Relaxed crystal structures

Sr4Fe6O13 (Iba2), relaxed in HSE06:
{"group": "Iba2", "cell": {"a": 10.874, "b": 19.921, "c": 5.372}, "sites": [["Sr", "8c", 0.1219, 0.1556, 0], ["Sr", "8c", 0.1331, 0.3378, 0.0111], ["Fe", "8c", 0.1021, 0.4508, 0.497], ["Fe", "8c", 0.1228, 0.2577, 0.5097], ["Fe", "8c", 0.1304, 0.0324, 0.4204], ["O", "4a", 0, 0, 0.2001], ["O", "8c", 0.0048, 0.2419, 0.2509], ["O", "8c", 0.0723, 0.4527, 0.1428], ["O", "8c", 0.1151, 0.356, 0.526], ["O", "8c", 0.1309, 0.1217, 0.4954], ["O", "8c", 0.2264, 0.0351, 0.0894], ["O", "8c", 0.2458, 0.2456, 0.765]]}
